Relaxed structures: R-3m Sr3P2O8(01-12) on R3m GeTe(11-20)

2 cells of Sr3P2O8(01-12) on 3 of GeTe(11-20), with [01-1-1] along [1-100]; the film is strained by +0.2% and −0.5% in the plane and +0.3% along its normal. The learned potential PET-MAD placed the film on the substrate, for up to three pairs of terminations. DFT then relaxed up to 6 Å on each side of the interface, with the rest of the substrate held and the rest of the film rigid, and the same atoms of each slab alone.

The interface (33 Ge, 80 O, 20 P, 30 Sr and 33 Te atoms), relaxed in r2SCAN+rVV10:
196
Lattice="-4.0385 6.0019 0 -8.92 -6.0019 0 0 0 57.6" pbc="T T F"
Te -9.135 -3.241 6.809
Te -8.854 2.761 6.809
Te -4.534 2.761 6.809
Ge -8.939 0.068 7.079
Ge -4.619 0.068 7.079
Ge -0.3 0.068 7.079
Ge -6.84 -3.065 8.69
Ge -6.559 2.937 8.69
Ge -2.24 2.937 8.69
Te -11.156 -0.219 8.883
Te -6.836 -0.219 8.883
Te -2.517 -0.219 8.883
Te -9.098 -3.207 11.076
Te -4.778 -3.207 11.076
Te -4.497 2.795 11.076
Ge -8.726 0.078 11.155
Ge -4.406 0.078 11.155
Ge -0.087 0.078 11.155
Ge -6.639 -3.014 13.139
Te -11.106 -0.207 13.139
Te -6.787 -0.207 13.139
Te -2.467 -0.207 13.139
Ge -6.358 2.988 13.139
Ge -2.038 2.988 13.139
Te -9.087 -3.208 15.228
Te -4.768 -3.208 15.228
Ge -8.658 -0.013 15.228
Ge -4.338 -0.013 15.228
Ge -0.019 -0.013 15.228
Te -4.487 2.794 15.228
Ge -6.639 -3.014 17.316
Te -11.106 -0.207 17.316
Te -6.787 -0.207 17.316
Te -2.467 -0.207 17.316
Ge -6.358 2.988 17.316
Ge -2.038 2.988 17.316
Te -9.087 -3.208 19.404
Te -4.768 -3.208 19.404
Ge -8.658 -0.013 19.404
Ge -4.338 -0.013 19.404
Ge -0.019 -0.013 19.404
Te -4.487 2.794 19.404
Ge -6.639 -3.014 21.493
Te -11.106 -0.207 21.493
Te -6.787 -0.207 21.493
Te -2.467 -0.207 21.493
Ge -6.358 2.988 21.493
Ge -2.038 2.988 21.493
Te -9.08 -3.201 23.503
Ge -8.689 0.059 23.541
Ge -4.426 0.062 23.497
Ge -0.077 0.088 23.452
Te -4.745 -3.189 23.558
Te -4.536 2.777 23.555
Ge -6.721 -2.978 25.739
Te -11.133 -0.184 25.681
Te -6.912 -0.169 25.725
Ge -2.31 2.959 25.684
Te -2.456 -0.22 25.893
Ge -6.438 2.933 25.945
Te -9.186 -3.189 27.388
Ge -0.184 0.141 27.54
Ge -8.96 0.119 27.565
Te -4.808 -3.207 27.772
Te -4.354 2.878 27.791
Ge -4.161 0.223 28.079
O -2.985 0.38 29.603
O -8.063 -2.79 30.072
Sr -6.412 -0.981 30.219
Sr -10.574 -3.539 30.32
O -5.693 4.376 30.395
O -11.022 0.928 30.538
P -2.714 -0.647 30.811
P -7.507 -3.775 31.109
O -4.049 -1.297 31.248
O -5.772 1.168 31.707
O -8.149 -0.28 31.834
O -3.661 2.701 31.844
O -6.426 -2.963 31.92
O -10.316 -1.705 31.907
O -2.145 0.257 31.94
Sr -3.721 5.268 31.888
Sr -8.072 2.23 32.009
O -8.677 -4.144 32.085
P -4.863 2.077 32.571
P -9.312 -0.843 32.689
O -5.732 3.197 33.197
O -10.043 0.309 33.387
Sr -1.758 2.317 33.642
Sr -6.222 -0.675 33.657
O -4.304 1.178 33.726
O -8.658 -1.744 33.777
O -4.742 -2.76 34.198
O -0.309 0.162 34.195
Sr -7.298 -3.89 34.33
Sr -2.765 -0.879 34.316
O -7.433 1.164 34.623
O -2.964 4.119 34.675
P -8.198 2.306 35.299
P -3.726 5.283 35.304
O -9.312 -3.396 35.997
O -6.959 -1.798 35.995
O -4.852 -0.395 35.997
O -2.499 1.203 35.995
Sr -9.329 -0.834 36.082
Sr -4.869 2.167 36.082
O -11.695 0.134 36.174
O -9.337 1.727 36.172
O -7.235 3.135 36.174
O -4.877 4.728 36.172
P -5.999 -0.959 36.87
P -1.539 2.042 36.87
O -6.774 0.186 37.522
O -2.314 3.187 37.522
Sr -7.33 -3.801 37.82
Sr -2.87 -0.8 37.82
O -5.386 -1.865 37.963
O -0.926 1.136 37.963
O -9.938 0.064 38.421
O -5.478 3.065 38.421
Sr -7.995 2.003 38.566
Sr -3.535 5.004 38.566
O -8.545 -1.983 38.865
O -4.085 1.018 38.865
P -9.324 -0.839 39.515
P -4.864 2.162 39.515
O -8.091 -4.93 40.212
O -5.984 -3.527 40.214
O -3.631 -1.929 40.212
O -1.524 -0.526 40.214
Sr -6.001 -0.966 40.299
Sr -1.541 2.035 40.299
O -10.469 -1.406 40.389
O -8.367 0.003 40.391
O -6.009 1.595 40.389
O -3.907 3.004 40.391
P -7.131 -4.091 41.087
P -2.671 -1.09 41.087
O -7.906 -2.947 41.739
O -3.446 0.054 41.739
Sr -8.041 2.069 42.036
Sr -3.581 5.07 42.036
O -10.556 1.005 42.179
O -6.096 4.006 42.179
O -6.61 -0.068 42.638
O -2.15 2.933 42.638
Sr -9.127 -1.129 42.783
Sr -4.667 1.872 42.783
O -5.217 -2.115 43.082
O -0.757 0.886 43.082
P -5.996 -0.971 43.731
P -1.536 2.03 43.731
O -11.154 -0.658 44.43
O -8.802 0.94 44.428
O -6.694 2.343 44.43
O -4.342 3.941 44.428
Sr -7.132 -4.098 44.515
Sr -2.672 -1.097 44.515
O -9.499 -3.13 44.607
O -7.141 -1.537 44.605
O -5.039 -0.129 44.607
O -2.681 1.464 44.605
P -7.841 1.779 45.303
P -3.381 4.78 45.303
O -8.611 2.92 45.967
O -4.151 5.921 45.967
Sr -9.201 -1.039 46.347
Sr -4.741 1.962 46.347
O -7.22 0.874 46.399
O -2.76 3.875 46.399
O -7.827 -3.176 46.86
Sr -5.834 -1.272 46.917
O -3.367 -0.176 46.86
Sr -1.374 1.729 46.917
O -10.407 0.834 47.332
O -5.947 3.835 47.332
P -7.171 -4.031 47.992
P -2.711 -1.03 47.992
O -7.758 -0.779 48.587
Sr -8.003 1.796 48.608
O -3.298 2.222 48.587
Sr -3.543 4.797 48.608
O -8.332 -4.624 48.825
O -6.2 -3.121 48.767
O -3.872 -1.623 48.825
O -1.74 -0.12 48.767
O -10.017 -1.881 48.972
O -5.557 1.12 48.972
P -8.856 -1.095 49.69
P -4.396 1.906 49.69
O -9.286 0.266 50.204
O -4.826 3.267 50.204
Sr -5.792 -1.059 50.255
Sr -1.332 1.942 50.255
O -8.241 -2.017 50.752
O -3.781 0.984 50.752

The strained slab of R-3m Sr3P2O8(01-12) alone (80 O, 20 P and 30 Sr atoms), relaxed in r2SCAN+rVV10:
130
Lattice="-4.0385 6.0019 0 -8.92 -6.0019 0 0 0 34.56" pbc="T T F"
O -7.775 -2.646 6.832
O -3.307 0.36 6.829
Sr -6.016 -0.741 7.318
Sr -1.552 2.262 7.318
O -10.127 1.512 7.397
O -5.664 4.514 7.395
P -7.179 -3.567 7.905
P -2.717 -0.564 7.902
O -8.362 -4.328 8.614
O -3.902 -1.326 8.605
O -10.253 -1.749 8.759
O -8.061 -0.336 8.82
O -5.792 1.251 8.757
O -3.6 2.664 8.821
O -6.474 -2.67 9.008
O -2.015 0.33 9.009
Sr -8.215 2.149 8.989
Sr -3.756 5.148 8.99
P -9.271 -0.894 9.594
P -4.811 2.106 9.593
O -5.567 3.277 10.25
O -10.026 0.277 10.252
O -8.725 -1.821 10.726
Sr -6.206 -0.682 10.663
O -4.266 1.179 10.726
Sr -1.746 2.319 10.662
Sr -7.256 -3.897 11.239
O -4.737 -2.776 11.192
Sr -2.795 -0.896 11.239
O -0.277 0.224 11.193
O -7.418 1.158 11.614
O -2.958 4.159 11.614
P -8.177 2.305 12.287
P -3.716 5.306 12.287
O -9.291 -3.393 12.98
O -6.939 -1.795 12.978
O -4.831 -0.392 12.98
O -2.479 1.206 12.978
Sr -9.308 -0.832 13.065
Sr -4.848 2.169 13.065
O -11.674 0.136 13.157
O -9.316 1.729 13.155
O -7.214 3.137 13.157
O -4.856 4.73 13.155
P -5.978 -0.956 13.853
P -1.518 2.045 13.853
O -6.754 0.188 14.505
O -2.294 3.189 14.505
Sr -7.31 -3.799 14.803
Sr -2.85 -0.798 14.803
O -5.365 -1.862 14.945
O -0.905 1.139 14.945
O -9.918 0.066 15.404
O -5.458 3.067 15.404
Sr -7.974 2.005 15.549
Sr -3.514 5.006 15.549
O -8.525 -1.981 15.848
O -4.065 1.02 15.848
P -9.303 -0.837 16.498
P -4.843 2.164 16.498
O -8.071 -4.928 17.195
O -5.963 -3.525 17.196
O -3.611 -1.927 17.195
O -1.503 -0.524 17.196
Sr -5.98 -0.964 17.281
Sr -1.52 2.037 17.281
O -10.448 -1.403 17.371
O -8.346 0.005 17.373
O -5.988 1.598 17.371
O -3.886 3.006 17.373
P -7.11 -4.089 18.07
P -2.65 -1.088 18.07
O -7.886 -2.944 18.721
O -3.426 0.057 18.721
Sr -8.02 2.072 19.019
Sr -3.56 5.073 19.019
O -10.536 1.007 19.162
O -6.075 4.008 19.162
O -6.59 -0.065 19.62
O -2.13 2.936 19.62
Sr -9.106 -1.127 19.765
Sr -4.646 1.874 19.765
O -5.197 -2.112 20.064
O -0.737 0.889 20.064
P -5.975 -0.968 20.714
P -1.515 2.032 20.714
O -11.134 -0.655 21.413
O -8.781 0.943 21.411
O -6.674 2.345 21.413
O -4.321 3.944 21.411
Sr -7.112 -4.096 21.498
Sr -2.652 -1.095 21.498
O -9.478 -3.128 21.59
O -7.12 -1.535 21.588
O -5.018 -0.127 21.59
O -2.66 1.466 21.588
P -7.82 1.782 22.286
P -3.36 4.783 22.286
O -8.591 2.922 22.95
O -4.13 5.923 22.95
Sr -9.181 -1.037 23.33
Sr -4.721 1.964 23.33
O -7.199 0.877 23.381
O -2.739 3.878 23.381
O -7.807 -3.174 23.843
O -3.347 -0.173 23.843
Sr -5.813 -1.27 23.899
Sr -1.353 1.731 23.899
O -10.386 0.837 24.314
O -5.926 3.838 24.314
P -7.151 -4.028 24.975
P -2.691 -1.027 24.975
O -7.738 -0.777 25.57
Sr -7.983 1.798 25.591
O -3.278 2.224 25.57
Sr -3.523 4.799 25.591
O -6.18 -3.119 25.75
O -1.72 -0.118 25.75
O -8.312 -4.622 25.808
O -3.852 -1.621 25.808
O -9.996 -1.879 25.955
O -5.536 1.122 25.955
P -8.835 -1.093 26.673
P -4.375 1.908 26.673
Sr -5.772 -1.056 27.238
O -9.265 0.269 27.187
Sr -1.312 1.944 27.238
O -4.805 3.27 27.187
O -8.22 -2.015 27.734
O -3.76 0.986 27.734
